Relaxed surfaces of PdO2 (Pa-3)

Miller indices refer to the conventional cell with roughly a = 4.9 Å. A slab's termination, or an adsorbate's site, needn't be the most stable one. Unless it was free, the lattice is the bulk crystal's, which may come from another functional.

A (111) slab (24 O and 12 Pd atoms), relaxed in r2SCAN with the first 12 atoms held:
36
Lattice="6.9165 0 0 3.4583 5.9899 0 0 0 21.8708" pbc="T T F"
O 7.568 1.621 9.964
O 4.536 4.616 9.964
O 8.646 5.743 9.964
O 6.917 3.993 10.844
Pd 0 0 10.935
Pd 3.458 0 10.935
Pd 1.729 2.995 10.935
Pd 5.187 2.995 10.935
O 3.458 1.997 11.027
O 1.729 0.247 11.907
O 5.838 1.374 11.907
O 2.807 4.369 11.907
O 4.513 0.648 7.141
O 1.763 1.757 7.141
O 4.098 3.584 7.141
O 0 0 7.805
O 6.917 3.993 7.901
Pd 3.458 1.997 8.123
Pd 7.016 1.984 8.116
Pd 5.127 4.911 8.116
Pd 8.607 5.084 8.116
O 2.788 0.336 9.084
O 5.232 2.246 9.084
O 2.355 3.408 9.084
O 8.02 2.582 12.786
O 5.143 3.744 12.786
O 7.587 5.654 12.786
Pd 6.917 3.993 13.747
Pd 1.768 0.906 13.755
Pd 5.248 1.079 13.755
Pd 3.358 4.006 13.755
O 3.458 1.997 13.97
O 0 0 14.065
O 6.276 2.406 14.73
O 8.612 4.233 14.73
O 5.862 5.341 14.73

A (111) slab with OH added as an adsorbate (1 H, 25 O and 12 Pd atoms), relaxed in r2SCAN with the first 20 atoms held:
38
Lattice="6.9165 0 0 3.4583 5.9899 0 0 0 21.8708" pbc="T T F"
O 4.513 0.648 5.891
O 1.763 1.757 5.891
O 4.098 3.584 5.891
O 0 0 6.555
O 6.917 3.993 6.651
Pd 3.458 1.997 6.873
Pd 7.016 1.984 6.866
Pd 5.127 4.911 6.866
Pd 8.607 5.084 6.866
O 2.788 0.336 7.834
O 5.232 2.246 7.834
O 2.355 3.408 7.834
O 7.568 1.621 8.714
O 4.536 4.616 8.714
O 8.646 5.743 8.714
O 6.917 3.993 9.594
Pd 0 0 9.685
Pd 3.458 0 9.685
Pd 1.729 2.995 9.685
Pd 5.187 2.995 9.685
O 3.472 2.002 9.933
O 1.723 0.343 10.616
O 2.776 4.406 10.65
O 5.95 1.463 10.709
O 5.16 3.835 11.501
O 7.555 5.634 11.548
O 8.143 2.68 11.631
Pd 1.793 0.919 12.506
Pd 5.254 1.001 12.487
Pd 3.464 3.979 12.526
Pd 6.848 3.976 12.52
O 3.498 1.981 12.775
O 3.506 5.963 12.767
O 6.231 2.383 13.497
O 5.782 5.31 13.494
O 8.577 4.234 13.681
O 8.448 5.542 14.285
H 9.354 5.677 14.628

A (111) slab with OH added as an adsorbate (1 H, 25 O and 12 Pd atoms), relaxed in r2SCAN with the first 20 atoms held:
38
Lattice="6.9165 0 0 3.4583 5.9899 0 0 0 21.8708" pbc="T T F"
O 4.513 0.648 5.891
O 1.763 1.757 5.891
O 4.098 3.584 5.891
O 0 0 6.555
O 6.917 3.993 6.651
Pd 3.458 1.997 6.873
Pd 7.016 1.984 6.866
Pd 5.127 4.911 6.866
Pd 8.607 5.084 6.866
O 2.788 0.336 7.834
O 5.232 2.246 7.834
O 2.355 3.408 7.834
O 7.568 1.621 8.714
O 4.536 4.616 8.714
O 8.646 5.743 8.714
O 6.917 3.993 9.594
Pd 0 0 9.685
Pd 3.458 0 9.685
Pd 1.729 2.995 9.685
Pd 5.187 2.995 9.685
O 3.467 1.991 9.92
O 2.883 4.333 10.623
O 1.737 0.288 10.664
O 5.904 1.396 10.67
O 7.972 2.639 11.543
O 5.154 3.856 11.509
O 7.702 5.547 11.514
Pd 1.733 1.032 12.534
Pd 5.172 1.01 12.489
Pd 3.44 3.981 12.546
Pd 6.848 4.058 12.52
O 3.501 1.988 12.666
O 6.877 0.004 12.873
O 5.932 5.478 13.531
O 5.957 2.548 13.569
O 8.591 3.728 13.708
H 6.704 2.223 14.115
O 1.595 2.455 14.175

A (111) slab with O2H added as an adsorbate (1 H, 26 O and 12 Pd atoms), relaxed in r2SCAN with the first 20 atoms held:
39
Lattice="6.9165 0 0 3.4583 5.9899 0 0 0 21.8708" pbc="T T F"
O 4.513 0.648 5.891
O 1.763 1.757 5.891
O 4.098 3.584 5.891
O 0 0 6.555
O 6.917 3.993 6.651
Pd 3.458 1.997 6.873
Pd 7.016 1.984 6.866
Pd 5.127 4.911 6.866
Pd 8.607 5.084 6.866
O 2.788 0.336 7.834
O 5.232 2.246 7.834
O 2.355 3.408 7.834
O 7.568 1.621 8.714
O 4.536 4.616 8.714
O 8.646 5.743 8.714
O 6.917 3.993 9.594
Pd 0 0 9.685
Pd 3.458 0 9.685
Pd 1.729 2.995 9.685
Pd 5.187 2.995 9.685
O 3.471 1.999 9.923
O 1.727 0.342 10.63
O 2.817 4.377 10.643
O 5.923 1.42 10.679
O 5.154 3.88 11.496
O 7.618 5.621 11.535
O 8.045 2.639 11.577
Pd 1.763 0.943 12.512
Pd 5.226 1.059 12.486
Pd 3.464 3.994 12.537
Pd 6.865 4.012 12.506
O 3.502 1.99 12.715
O 0.006 0.007 12.829
O 6.103 2.479 13.504
O 5.87 5.383 13.503
O 8.61 4.135 13.633
O 1.758 2.914 14.481
H 6.888 2.653 14.84
O 7.663 3.005 15.396

A (111) slab with O2H added as an adsorbate (1 H, 26 O and 12 Pd atoms), relaxed in r2SCAN with the first 20 atoms held:
39
Lattice="6.9165 0 0 3.4583 5.9899 0 0 0 21.8708" pbc="T T F"
O 4.513 0.648 5.891
O 1.763 1.757 5.891
O 4.098 3.584 5.891
O 0 0 6.555
O 6.917 3.993 6.651
Pd 3.458 1.997 6.873
Pd 7.016 1.984 6.866
Pd 5.127 4.911 6.866
Pd 8.607 5.084 6.866
O 2.788 0.336 7.834
O 5.232 2.246 7.834
O 2.355 3.408 7.834
O 7.568 1.621 8.714
O 4.536 4.616 8.714
O 8.646 5.743 8.714
O 6.917 3.993 9.594
Pd 0 0 9.685
Pd 3.458 0 9.685
Pd 1.729 2.995 9.685
Pd 5.187 2.995 9.685
O 3.473 1.997 9.934
O 1.725 0.333 10.616
O 2.825 4.376 10.639
O 5.944 1.457 10.699
O 5.168 3.841 11.509
O 8.123 2.678 11.619
O 7.575 5.61 11.557
Pd 1.724 0.976 12.511
Pd 5.239 0.998 12.524
Pd 6.86 3.935 12.516
Pd 3.448 3.963 12.526
O 3.47 5.969 12.738
O 3.462 1.991 12.785
O 6.229 2.388 13.514
O 8.64 4.025 13.648
O 5.777 5.312 13.576
H 6.488 5.685 14.146
O 4.666 0.201 14.321
O 8.808 5.083 14.642

A (111) slab with O2H added as an adsorbate (1 H, 26 O and 12 Pd atoms), relaxed in r2SCAN with the first 20 atoms held:
39
Lattice="6.9165 0 0 3.4583 5.9899 0 0 0 21.8708" pbc="T T F"
O 4.513 0.648 5.891
O 1.763 1.757 5.891
O 4.098 3.584 5.891
O 0 0 6.555
O 6.917 3.993 6.651
Pd 3.458 1.997 6.873
Pd 7.016 1.984 6.866
Pd 5.127 4.911 6.866
Pd 8.607 5.084 6.866
O 2.788 0.336 7.834
O 5.232 2.246 7.834
O 2.355 3.408 7.834
O 7.568 1.621 8.714
O 4.536 4.616 8.714
O 8.646 5.743 8.714
O 6.917 3.993 9.594
Pd 0 0 9.685
Pd 3.458 0 9.685
Pd 1.729 2.995 9.685
Pd 5.187 2.995 9.685
O 3.456 1.998 9.927
O 1.722 0.188 10.655
O 5.847 1.39 10.662
O 2.757 4.403 10.667
O 8.012 2.55 11.523
O 5.148 3.733 11.538
O 7.574 5.647 11.55
Pd 1.795 0.896 12.497
Pd 5.252 1.046 12.542
Pd 3.375 3.961 12.492
Pd 6.932 3.967 12.496
O 3.454 1.994 12.72
O 3.472 5.965 12.83
O 6.288 2.424 13.504
O 8.621 4.088 13.483
O 5.87 5.321 13.476
O 4.764 0.462 14.395
H 6.571 0.128 14.598
O 5.829 0.397 15.207

A (111) slab (24 O and 12 Pd atoms), relaxed in r2SCAN with the first 20 atoms held:
36
Lattice="6.9165 0 0 3.4583 5.9899 0 0 0 21.8708" pbc="T T F"
O 4.513 0.648 5.891
O 1.763 1.757 5.891
O 4.098 3.584 5.891
O 0 0 6.555
O 6.917 3.993 6.651
Pd 3.458 1.997 6.873
Pd 7.016 1.984 6.866
Pd 5.127 4.911 6.866
Pd 8.607 5.084 6.866
O 2.788 0.336 7.834
O 5.232 2.246 7.834
O 2.355 3.408 7.834
O 7.568 1.621 8.714
O 4.536 4.616 8.714
O 8.646 5.743 8.714
O 6.917 3.993 9.594
Pd 0 0 9.685
Pd 3.458 0 9.685
Pd 1.729 2.995 9.685
Pd 5.187 2.995 9.685
O 3.458 1.997 9.929
O 1.722 0.192 10.664
O 5.892 1.398 10.665
O 2.76 4.404 10.665
O 8.039 2.589 11.543
O 5.138 3.725 11.542
O 7.572 5.669 11.543
Pd 1.77 0.902 12.502
Pd 5.25 1.082 12.501
Pd 3.354 4.006 12.501
Pd 6.916 3.994 12.497
O 3.458 1.997 12.745
O 0 0 12.812
O 6.29 2.401 13.477
O 8.609 4.246 13.478
O 5.851 5.333 13.478
